Relaxed structures from a DFT study of these cases:
- an O vacancy with 2 N in place of 2 O beside it near the interface of amorphous Al2O3 on amorphous InGaZnO4
- an O vacancy near the interface of amorphous Al2O3 on amorphous InGaZnO4

They can include metastable forms and reference structures, such as a clean host or a free molecule. Learned potentials proposed many of the starting structures, and made any amorphous part.

A periodic cell (Al52Ga20In20N2O155Zn20, charge +2), relaxed in r2SCAN:
269
Lattice="11 0 0 0 11 0 0 0 25.6374" pbc="T T T"
Ga 8.398 3.648 0.236
O 0.144 9.939 0.219
O 7.33 9.079 0.428
In 2.57 3.962 0.518
Zn 3.456 0.547 0.691
Zn 6.425 10.701 0.794
O 9.014 5.247 1.011
N 3.949 5.557 0.995
In 10.945 6.099 1.108
O 1.264 7.77 1.115
In 9.327 8.979 1.115
O 5.796 3.066 1.229
Ga 5.702 4.97 1.214
In 3.349 7.577 1.155
O 9.115 2.609 1.612
O 3.273 9.809 1.622
O 3.039 2.206 1.655
Zn 0.02 2.848 1.679
O 0.386 0.902 1.76
Zn 1.379 9.808 1.819
O 0.955 4.46 2.15
O 5.62 0.187 2.425
O 9.655 7.408 2.558
O 8.77 10.45 2.554
Ga 5.833 1.984 2.653
Zn 8.424 5.718 2.848
N 6.406 5.56 2.89
O 4.38 7.714 3.012
Ga 10.329 0.25 3.135
Ga 2.867 1.986 3.468
Zn 8.87 2.794 3.527
O 0.378 9.671 3.503
In 4.255 9.845 3.559
O 1.196 6.702 3.658
O 7.215 1.916 3.833
O 4.633 2.615 3.935
Ga 1.381 4.851 3.948
Ga 10.804 7.88 3.955
Zn 5.112 4.652 4.086
O 2.869 0.321 4.187
O 9.281 4.53 4.199
O 1.619 2.976 4.327
Zn 3.023 7.048 4.317
In 6.131 7.305 4.333
In 7.479 10.832 4.333
O 10.083 1.411 4.533
O 3.264 5.107 4.534
O 6.054 9.355 4.512
Zn 1.579 10.081 5.035
O 3.014 8.783 5.137
O 7.953 6.905 5.214
Ga 5.686 2.325 5.589
Zn 0.124 2.85 5.638
O 6.225 4.114 5.624
O 10.725 8.047 5.749
O 8.853 10.069 5.708
O 0.844 4.87 5.84
O 6.615 0.848 6.048
In 8.369 4.973 6
O 5.028 6.747 6.096
In 2.771 4.011 6.367
O 4.085 2.27 6.589
In 8.772 8.206 6.736
In 9.845 0.507 6.789
Zn 0.366 6.489 6.751
O 0.91 10.698 6.756
In 3.948 8.263 6.972
Zn 2.713 0.855 7.09
O 9.695 2.632 7.053
O 1.464 2.505 7.166
Zn 5.666 5.348 7.38
O 9.519 6.202 7.442
O 4.181 10.347 7.364
O 1.827 7.618 7.61
O 7.452 4.459 7.825
In 6.396 10.79 7.797
O 7.033 8.769 7.854
Ga 0.862 9.212 7.887
O 3.986 4.478 8.011
O 8.427 0.404 8.391
Ga 4.345 2.68 8.542
O 10.147 8.893 8.491
O 6.026 1.891 8.639
In 8.043 2.557 8.552
In 0.225 3.069 8.781
O 3.285 1.142 9.095
Zn 8.57 5.524 9.055
O 4.208 8.282 9.103
O 5.906 6.072 9.264
Ga 3.857 10.179 9.268
O 10.902 1.061 9.354
O 1.942 9.716 9.365
Zn 2.253 7.562 9.594
O 9.439 3.824 9.671
In 6.315 8.114 9.695
O 5.645 10.408 9.915
Zn 1.594 0.519 10.015
O 1.648 3.917 10.016
Ga 9.981 7.936 10.099
O 8.316 7.069 10.237
Ga 4.667 5.249 10.322
In 9.35 0.186 10.409
O 4.492 3.383 10.383
O 0.475 6.941 10.396
Zn 5.982 1.374 10.567
O 7.917 1.712 10.665
O 3.176 6.357 10.776
Ga 2.827 3.005 11.184
O 9.73 9.361 11.297
O 2.113 1.391 11.621
In 1.175 5.346 11.617
In 9.137 3.01 11.729
O 3.414 9.326 11.784
O 5.412 5.879 12.005
Zn 7.508 6.351 11.99
Ga 4.223 7.478 11.964
O 5.924 8.418 11.977
O 5.164 1.215 12.271
O 10.959 3.66 12.296
Zn 5.05 10.302 12.306
O 10.058 1 12.472
O 8.111 4.635 12.467
O 2.799 4.205 12.563
Ga 0.861 1.241 12.931
Ga 9.802 8.936 13.11
O 8.311 7.763 13.261
Ga 2.292 9.105 13.262
Zn 4.345 4.86 13.422
O 0.544 8.274 13.401
O 3.246 7.347 13.49
O 0.551 5.619 13.646
Ga 5.941 2.013 13.685
O 7.808 2.195 13.755
Ga 6.694 8.443 13.803
O 1.497 10.743 13.807
O 5.868 3.82 14.021
Al 0.042 3.999 14.101
Al 7.725 4.083 14.096
O 6.26 10.198 14.056
O 0.783 2.377 14.338
Al 0.637 6.998 14.647
O 9.513 9.976 14.597
In 9.311 1.087 14.776
O 9.402 3.822 14.871
O 7.44 5.594 15.075
O 3.099 9.251 15.066
O 5.715 7.616 15.239
O 4.111 5.697 15.322
Al 3.627 7.521 15.305
O 5.324 1.454 15.376
Al 1.909 10.459 15.538
O 10.208 7.265 15.628
O 1.968 6.783 15.737
Al 6.18 10.931 15.664
O 3.044 3.383 15.768
Al 5.797 5.715 15.845
O 0.666 4.25 16.005
Al 2.443 5.046 16.049
Al 8.649 6.508 16.044
Al 1.377 2.5 16.055
Al 9.824 9.004 16.1
O 7.819 0.33 16.219
O 2.222 0.978 16.277
O 8.165 8.258 16.347
O 0.491 9.676 16.331
Al 4.581 2.774 16.378
O 10.497 1.876 16.511
Al 9.778 3.58 16.683
O 5.713 4.119 16.781
O 5.532 9.764 16.808
Al 6.499 8.221 16.937
O 8.925 5.173 17.217
O 8.046 2.848 17.256
O 3.95 7.674 17.288
O 6.621 6.393 17.401
Al 7.246 4.369 17.633
O 2.747 10.188 17.745
Al 7.88 1.183 17.762
O 2.509 5.205 17.826
O 4.265 1.956 17.9
Al 4.189 9.315 17.85
O 1.532 2.575 18.032
Al 1.011 9.588 18.033
Al 2.627 1.053 18.109
Al 2.73 6.868 18.324
O 10.327 3.531 18.493
O 10.167 9.092 18.46
O 6.459 0.586 18.649
Al 10.871 1.791 18.608
O 1.372 7.955 18.556
O 9.3 0.835 18.746
Al 1.181 4.293 18.657
O 6.721 8.51 18.723
O 0.839 0.188 18.819
O 0.151 5.74 18.962
Al 9.461 5.056 19.206
Al 7.205 6.805 19.161
O 8.947 6.847 19.317
Al 10.697 7.449 19.254
Al 5.075 1.559 19.443
O 7.442 4.766 19.358
Al 9.49 10.302 19.588
O 4.554 9.371 19.657
Al 6.375 10.007 19.754
O 3.326 0.924 19.879
O 3.483 6.735 19.935
O 1.975 4.211 20.335
O 0.458 1.914 20.422
O 5.972 6.432 20.413
O 7.995 10.186 20.443
O 5.894 2.876 20.462
Al 0.961 0.185 20.691
Al 4.849 7.801 20.744
Al 6.166 4.678 20.818
O 5.579 0.39 20.887
O 9.731 4.712 20.938
O 2.09 9.741 20.88
Al 3.743 10.524 20.922
O 0.075 7.504 20.992
O 10.433 10.343 21.041
Al 2.97 5.493 21.083
Al 1.325 2.983 21.451
O 6.204 8.822 21.501
Al 6.616 1.717 21.71
O 4.404 4.676 21.829
Al 0.057 5.765 21.756
Al 1.631 8.155 21.771
O 1.798 6.289 22.121
O 3.651 8.111 22.077
Al 7.625 9.674 22.074
O 8.222 2.42 22.163
Al 8.863 4.222 22.407
O 7.123 4.866 22.396
O 0.967 0.456 22.506
O 2.686 2.424 22.512
O 0.483 3.982 22.592
O 3.824 10.917 22.736
Al 10.579 10.258 22.84
Al 4.14 3.299 22.929
O 7.151 0.207 22.978
O 9.037 9.103 22.98
O 5.508 2.137 23.104
O 9.846 5.932 23.065
Al 2.419 0.819 23.305
O 0.698 8.836 23.266
Al 5.389 0.142 23.596
Al 8.574 1.623 23.746
Al 9.392 7.478 23.683
Al 4.125 8.2 23.73
Al 6.608 5.75 23.846
O 9.948 0.541 24.118
O 9.34 3.552 24.129
O 7.717 7.113 24.103
O 5.42 9.407 24.158
Al 0.117 3.92 24.284
O 5.302 6.931 24.298
O 4.13 3.451 24.691
Al 6.558 8.224 24.761
O 2.79 8.262 24.816
O 2.076 0.507 24.964
Al 0.962 8.472 25.029
O 7.486 2.083 25.067
Al 5.731 2.573 25.098
O 6.683 4.626 25.209
O 1.031 5.137 25.168
O 10.225 7.67 25.229
O 5.19 0.789 25.283
O 0.55 2.572 25.349
Al 0.347 0.754 25.48

A periodic cell (Al52Ga20In20N2O155Zn20, charge +3, net moment 1 μB), relaxed in r2SCAN:
269
Lattice="11 0 0 0 11 0 0 0 25.6374" pbc="T T T"
Ga 8.408 3.619 0.246
O 0.189 9.916 0.24
O 7.338 9.097 0.423
In 2.584 3.911 0.476
Zn 3.496 0.472 0.712
Zn 6.651 10.835 0.872
Ga 5.687 4.928 1.05
O 8.992 5.244 1.004
In 10.92 6.084 1.124
In 9.332 8.999 1.058
O 5.875 3.044 1.177
In 3.326 7.393 1.208
O 1.258 7.735 1.166
N 3.89 5.344 1.382
O 9.126 2.591 1.625
O 0.392 0.919 1.744
O 3.084 2.158 1.667
Zn 0.027 2.865 1.674
O 3.265 9.764 1.677
Zn 1.371 9.739 1.87
O 0.901 4.481 2.196
O 8.65 10.565 2.393
O 5.68 0.225 2.505
O 9.559 7.494 2.553
Ga 5.72 2.062 2.652
N 6.374 5.586 2.803
Zn 8.391 5.826 2.821
Ga 10.221 0.309 3.027
O 4.3 7.636 3.106
Zn 4.415 4.875 3.309
Ga 2.797 2.031 3.473
Zn 8.8 2.892 3.501
O 0.265 9.738 3.505
In 4.207 9.832 3.581
O 0.985 6.748 3.723
O 7.107 2.089 3.851
O 4.54 2.836 3.881
Ga 1.181 4.896 4.012
Ga 10.638 7.977 3.998
O 9.318 4.614 4.147
O 2.88 0.389 4.232
In 7.292 10.874 4.201
Zn 2.792 7.146 4.342
O 1.553 3.013 4.356
In 6.016 7.223 4.427
O 10.021 1.461 4.452
O 5.971 9.305 4.538
O 3.054 5.226 4.604
Zn 1.502 10.217 5.009
O 2.885 8.863 5.135
O 7.9 6.912 5.195
Ga 5.664 2.482 5.484
O 8.727 10.054 5.483
Zn 0.139 2.893 5.697
O 6.319 4.233 5.677
O 10.605 8.117 5.81
O 6.445 0.888 5.925
O 0.741 4.91 5.934
In 8.469 5.018 5.982
O 4.92 6.799 6.171
In 9.721 0.567 6.449
In 2.748 4.111 6.413
O 4.098 2.402 6.576
In 8.647 8.266 6.683
O 0.772 10.783 6.725
Zn 0.276 6.56 6.802
O 9.666 2.686 6.994
In 3.818 8.327 6.96
Zn 2.713 0.962 7.078
O 1.467 2.575 7.23
O 4.076 10.413 7.326
Zn 5.617 5.426 7.369
O 9.409 6.278 7.506
O 1.715 7.718 7.626
O 7.392 4.412 7.715
In 6.28 10.834 7.671
O 7.001 8.84 7.848
Ga 0.776 9.329 7.894
O 8.387 0.422 8.095
O 3.97 4.549 8.075
In 8.035 2.522 8.497
O 6.025 1.899 8.637
Ga 4.359 2.731 8.553
O 10.077 9.054 8.627
In 0.162 3.111 8.818
O 3.28 1.202 9.106
Zn 8.387 5.528 9.073
O 4.167 8.33 9.069
O 6 6.092 9.248
Ga 3.817 10.238 9.244
O 1.903 9.803 9.352
O 10.857 1.172 9.539
Zn 2.247 7.648 9.598
O 9.297 3.809 9.664
In 6.28 8.173 9.692
O 5.632 10.411 9.816
In 9.319 10.887 9.936
Zn 1.576 0.59 10.06
O 1.577 3.903 10.114
Ga 9.982 7.901 10.155
Ga 4.705 5.281 10.294
O 8.308 7.088 10.261
O 4.504 3.423 10.388
O 0.505 6.957 10.392
Zn 6.03 1.265 10.544
O 7.994 1.43 10.56
O 3.219 6.401 10.741
Ga 2.863 3.015 11.214
O 9.762 9.383 11.304
In 1.306 5.434 11.626
O 2.147 1.405 11.675
In 9.043 2.741 11.752
O 3.397 9.338 11.805
O 5.464 5.913 11.976
Zn 7.543 6.3 11.998
Ga 4.252 7.503 11.956
O 5.916 8.481 11.953
O 5.178 1.226 12.242
O 10.781 3.75 12.327
O 8.212 4.567 12.427
Zn 5 10.323 12.394
O 2.822 4.241 12.567
O 10.149 1.109 12.746
Ga 0.976 1.197 13.055
Ga 9.808 8.941 13.103
O 8.318 7.753 13.229
Ga 2.305 9.081 13.299
Zn 4.379 4.903 13.414
O 0.557 8.258 13.394
O 3.272 7.308 13.474
O 0.506 5.611 13.596
Ga 5.93 2.036 13.668
O 7.801 2.177 13.688
Ga 6.712 8.444 13.779
O 1.556 10.707 13.906
O 5.91 3.847 13.983
Al 7.771 4.068 14.076
O 6.254 10.193 14.057
Al 0.064 4.014 14.187
O 1.01 2.521 14.279
Al 0.641 6.979 14.635
O 9.521 9.941 14.601
In 9.318 1.066 14.783
O 9.42 3.762 14.885
O 7.497 5.582 15.051
O 3.162 9.21 15.07
O 5.758 7.603 15.225
O 4.159 5.686 15.334
Al 3.671 7.49 15.303
O 5.343 1.459 15.361
O 10.225 7.227 15.627
Al 1.998 10.407 15.642
O 1.995 6.753 15.691
Al 6.19 10.928 15.663
O 3.094 3.392 15.815
Al 5.854 5.693 15.829
O 0.692 4.268 16.011
Al 1.437 2.508 16.051
Al 2.49 5.044 16.068
Al 8.663 6.49 16.08
Al 9.86 8.972 16.079
O 7.832 0.326 16.208
O 2.271 0.983 16.28
O 10.564 1.867 16.448
Al 4.62 2.761 16.4
O 8.207 8.251 16.366
O 0.519 9.633 16.352
Al 9.802 3.537 16.701
O 5.769 4.097 16.767
O 5.556 9.752 16.808
Al 6.535 8.215 16.933
O 8.956 5.134 17.223
O 8.089 2.807 17.268
O 3.981 7.644 17.295
O 6.683 6.379 17.378
Al 7.289 4.327 17.639
O 2.766 10.15 17.678
Al 7.918 1.143 17.772
O 2.535 5.201 17.84
O 4.312 1.93 17.912
Al 4.218 9.287 17.855
O 1.567 2.565 18.04
Al 2.66 1.039 18.113
Al 1.023 9.55 18.059
Al 2.774 6.851 18.357
O 10.358 3.495 18.499
O 10.214 9.063 18.513
Al 10.926 1.768 18.639
O 1.412 7.927 18.585
O 6.501 0.551 18.66
O 9.359 0.797 18.728
Al 1.217 4.277 18.674
O 6.75 8.487 18.721
O 0.905 0.167 18.826
O 0.178 5.712 18.98
Al 9.492 5.025 19.218
Al 7.236 6.783 19.159
O 8.976 6.816 19.326
Al 10.728 7.421 19.286
O 7.471 4.732 19.357
Al 5.117 1.524 19.454
Al 9.527 10.28 19.613
O 4.574 9.339 19.66
Al 6.409 9.97 19.77
O 3.359 0.884 19.873
O 3.516 6.709 19.963
O 2.012 4.186 20.349
O 0.5 1.887 20.434
O 6.001 6.4 20.406
O 5.929 2.836 20.482
O 8.029 10.172 20.459
Al 1.014 0.157 20.704
Al 6.202 4.643 20.811
Al 4.88 7.769 20.759
O 5.606 0.353 20.89
O 9.764 4.677 20.948
O 2.136 9.705 20.898
Al 3.787 10.5 20.935
O 0.104 7.472 21.024
Al 3.005 5.465 21.107
O 10.481 10.328 21.055
Al 1.363 2.958 21.466
O 6.244 8.79 21.487
Al 6.648 1.664 21.732
O 4.448 4.653 21.843
Al 0.087 5.731 21.776
Al 1.671 8.121 21.793
O 1.829 6.254 22.144
O 3.69 8.056 22.113
Al 7.664 9.634 22.085
O 8.256 2.374 22.179
Al 8.892 4.179 22.408
O 7.167 4.843 22.376
O 1.015 0.436 22.517
O 2.729 2.4 22.515
O 0.513 3.953 22.605
O 3.864 10.895 22.747
Al 4.187 3.268 22.933
Al 10.633 10.232 22.852
O 7.167 0.15 22.992
O 9.094 9.079 22.978
O 5.553 2.103 23.126
O 9.869 5.889 23.088
Al 2.466 0.799 23.317
O 0.765 8.82 23.293
Al 5.42 0.063 23.632
Al 9.416 7.45 23.678
Al 8.635 1.602 23.765
Al 6.645 5.741 23.808
Al 4.136 8.115 23.775
O 10.003 0.515 24.139
O 9.366 3.505 24.145
O 7.723 7.125 24.071
O 5.413 9.335 24.154
Al 0.137 3.919 24.294
O 5.322 6.861 24.386
O 4.172 3.418 24.691
Al 6.564 8.201 24.798
O 2.816 8.143 24.886
O 2.126 0.481 24.977
O 7.529 2.005 25.09
Al 5.762 2.496 25.062
O 6.726 4.585 25.138
Al 0.992 8.431 25.055
O 1.035 5.134 25.191
O 10.248 7.651 25.226
O 5.241 0.725 25.319
O 0.616 2.571 25.35
Al 0.402 0.74 25.488

A periodic cell (Al52Ga20In20N2O155Zn20, charge +3, net moment 1 μB), relaxed in r2SCAN:
269
Lattice="11 0 0 0 11 0 0 0 25.6374" pbc="T T T"
Ga 8.412 3.659 0.246
O 0.159 9.947 0.208
O 7.324 9.079 0.434
In 2.525 3.912 0.464
Zn 3.471 0.542 0.697
Zn 6.518 10.758 0.814
O 8.991 5.267 1.041
N 3.905 5.545 0.993
In 10.934 6.108 1.115
O 1.262 7.78 1.124
In 9.329 8.992 1.077
O 5.786 3.07 1.22
Ga 5.691 4.95 1.163
In 3.344 7.607 1.152
O 9.145 2.612 1.601
O 3.271 9.804 1.645
O 0.395 0.918 1.738
O 3.046 2.207 1.66
Zn 0.036 2.867 1.684
Zn 1.365 9.827 1.824
O 0.972 4.479 2.146
O 8.718 10.509 2.447
O 5.657 0.183 2.461
O 9.634 7.458 2.555
Ga 5.788 2.004 2.654
N 6.371 5.593 2.845
Zn 8.432 5.814 2.888
O 4.407 7.665 3.016
Ga 10.275 0.28 3.066
Ga 2.822 2.019 3.473
Zn 8.854 2.866 3.498
O 0.332 9.716 3.491
In 4.22 9.862 3.571
O 1.138 6.727 3.66
O 7.212 1.971 3.777
O 4.593 2.656 3.923
Ga 1.346 4.878 3.955
Ga 10.767 7.933 3.962
Zn 5.051 4.695 4.062
O 2.839 0.35 4.176
O 9.283 4.576 4.207
In 7.382 10.863 4.218
O 1.575 3.005 4.34
Zn 2.968 7.07 4.292
In 6.078 7.344 4.436
O 10.073 1.448 4.469
O 3.228 5.139 4.529
O 5.976 9.384 4.574
Zn 1.538 10.139 5.031
O 2.954 8.804 5.093
O 7.931 6.9 5.167
O 8.786 10.048 5.532
Ga 5.64 2.397 5.584
O 6.2 4.171 5.561
Zn 0.122 2.964 5.681
O 10.682 8.1 5.761
O 0.852 4.936 5.862
O 6.542 0.883 5.957
In 8.347 4.967 6.014
O 4.959 6.776 6.136
In 2.765 4.081 6.414
In 9.764 0.582 6.491
O 4.061 2.332 6.609
In 8.726 8.236 6.687
O 0.829 10.764 6.735
Zn 0.318 6.541 6.769
O 9.665 2.693 6.989
In 3.843 8.3 6.959
Zn 2.662 0.932 7.12
O 1.445 2.58 7.221
O 4.1 10.393 7.316
Zn 5.649 5.391 7.408
O 9.471 6.265 7.455
O 1.747 7.708 7.62
In 6.323 10.804 7.683
O 7.42 4.455 7.82
O 7.038 8.808 7.828
Ga 0.803 9.313 7.914
O 8.409 0.435 8.123
O 3.977 4.516 8.056
In 8.036 2.553 8.511
O 6.026 1.889 8.638
Ga 4.356 2.712 8.579
O 10.093 9.033 8.609
In 0.194 3.072 8.844
O 3.28 1.174 9.122
Zn 8.537 5.505 9.071
O 4.173 8.326 9.067
Ga 3.839 10.225 9.23
O 5.921 6.121 9.276
O 1.922 9.775 9.371
O 10.907 1.107 9.498
Zn 2.259 7.634 9.6
O 9.374 3.76 9.706
In 6.293 8.154 9.676
O 5.66 10.393 9.807
In 9.324 10.904 9.96
Zn 1.602 0.542 10.114
O 1.595 3.895 10.135
O 8.322 7.066 10.246
Ga 9.986 7.9 10.152
Ga 4.697 5.284 10.337
O 4.5 3.425 10.402
O 0.505 6.949 10.389
Zn 6.045 1.249 10.543
O 7.997 1.44 10.577
O 3.206 6.405 10.774
Ga 2.869 3.015 11.241
O 9.762 9.38 11.3
In 1.304 5.435 11.638
O 2.152 1.407 11.703
In 9.05 2.76 11.757
O 3.399 9.354 11.816
O 5.456 5.92 12.013
Zn 7.536 6.306 11.983
Ga 4.251 7.516 11.97
O 5.916 8.485 11.962
O 5.184 1.229 12.239
O 10.785 3.769 12.346
O 8.21 4.581 12.435
Zn 5.003 10.329 12.402
O 2.819 4.241 12.593
O 10.142 1.111 12.74
Ga 0.964 1.21 13.068
Ga 9.801 8.948 13.104
O 8.316 7.758 13.23
Ga 2.302 9.097 13.306
Zn 4.373 4.91 13.434
O 0.552 8.276 13.4
O 3.264 7.33 13.487
O 0.511 5.63 13.611
Ga 5.931 2.043 13.666
O 7.802 2.19 13.699
Ga 6.708 8.45 13.779
O 1.544 10.72 13.913
O 5.906 3.851 13.992
Al 7.762 4.083 14.083
O 6.257 10.201 14.061
Al 0.056 4.037 14.2
O 0.985 2.533 14.292
Al 0.638 7.001 14.644
O 9.509 9.951 14.602
In 9.312 1.073 14.783
O 9.41 3.79 14.896
O 7.482 5.598 15.058
O 3.156 9.232 15.082
O 5.749 7.619 15.232
O 4.147 5.704 15.341
Al 3.664 7.511 15.309
O 5.334 1.47 15.36
O 10.218 7.244 15.634
Al 1.986 10.425 15.647
O 1.988 6.776 15.707
Al 6.183 10.942 15.662
O 3.082 3.409 15.815
Al 5.842 5.713 15.836
O 0.684 4.287 16.022
Al 1.424 2.528 16.059
Al 2.481 5.062 16.071
Al 8.656 6.505 16.077
Al 9.847 8.988 16.084
O 7.823 0.341 16.214
O 2.254 1.002 16.284
Al 4.609 2.776 16.395
O 8.195 8.262 16.371
O 0.506 9.652 16.354
O 10.546 1.884 16.46
Al 9.78 3.554 16.707
O 5.753 4.114 16.77
O 5.548 9.771 16.811
Al 6.522 8.231 16.936
O 8.938 5.154 17.23
O 8.07 2.829 17.274
O 3.971 7.667 17.297
O 6.66 6.396 17.389
Al 7.268 4.35 17.646
O 2.75 10.172 17.686
Al 7.899 1.165 17.773
O 2.523 5.22 17.843
Al 4.204 9.311 17.849
O 4.295 1.949 17.909
O 1.551 2.585 18.042
Al 2.644 1.061 18.115
Al 1.007 9.573 18.061
Al 2.757 6.873 18.349
O 10.341 3.516 18.502
O 10.195 9.085 18.508
Al 10.905 1.788 18.631
O 1.395 7.948 18.584
O 6.481 0.577 18.664
O 9.338 0.819 18.731
Al 1.2 4.298 18.668
O 6.732 8.509 18.726
O 0.883 0.189 18.827
O 0.161 5.732 18.98
Al 9.473 5.047 19.215
Al 7.219 6.804 19.161
O 8.959 6.838 19.321
Al 10.708 7.441 19.276
O 7.45 4.756 19.364
Al 5.095 1.55 19.454
Al 9.502 10.299 19.608
O 4.559 9.37 19.655
Al 6.388 9.999 19.765
O 3.344 0.909 19.875
O 3.506 6.731 19.953
O 1.995 4.21 20.344
O 0.478 1.91 20.433
O 5.989 6.43 20.415
O 5.902 2.869 20.478
O 8.006 10.195 20.458
Al 0.982 0.181 20.704
Al 4.864 7.797 20.747
Al 6.178 4.674 20.818
O 5.59 0.384 20.899
O 9.737 4.705 20.947
O 2.105 9.736 20.89
Al 3.76 10.518 20.931
O 0.077 7.498 21.013
Al 2.985 5.492 21.097
O 10.449 10.351 21.054
Al 1.343 2.984 21.458
O 6.218 8.823 21.497
Al 6.626 1.71 21.723
O 4.421 4.68 21.842
Al 0.066 5.759 21.764
Al 1.639 8.15 21.779
O 1.809 6.288 22.131
O 3.667 8.106 22.084
Al 7.636 9.673 22.085
O 8.229 2.416 22.177
Al 8.864 4.216 22.409
O 7.131 4.864 22.397
O 0.984 0.455 22.52
O 2.704 2.422 22.515
O 0.496 3.983 22.594
O 3.838 10.915 22.745
Al 10.594 10.261 22.849
Al 4.156 3.299 22.931
O 7.16 0.202 22.995
O 9.052 9.107 22.989
O 5.522 2.135 23.122
O 9.854 5.919 23.08
Al 2.438 0.82 23.31
O 0.713 8.837 23.272
Al 5.401 0.128 23.611
Al 9.396 7.475 23.676
Al 4.132 8.194 23.735
Al 8.582 1.625 23.76
Al 6.609 5.756 23.834
O 9.965 0.554 24.13
O 9.342 3.551 24.142
O 7.711 7.123 24.085
O 5.425 9.394 24.154
Al 0.11 3.95 24.278
O 5.296 6.918 24.343
O 4.139 3.46 24.692
Al 6.558 8.222 24.774
O 2.798 8.263 24.825
O 2.098 0.518 24.973
Al 0.965 8.472 25.029
O 7.495 2.077 25.089
Al 5.737 2.561 25.085
O 6.682 4.627 25.195
O 1.016 5.164 25.167
O 10.228 7.671 25.226
O 5.209 0.777 25.304
O 0.593 2.601 25.34
Al 0.364 0.769 25.469
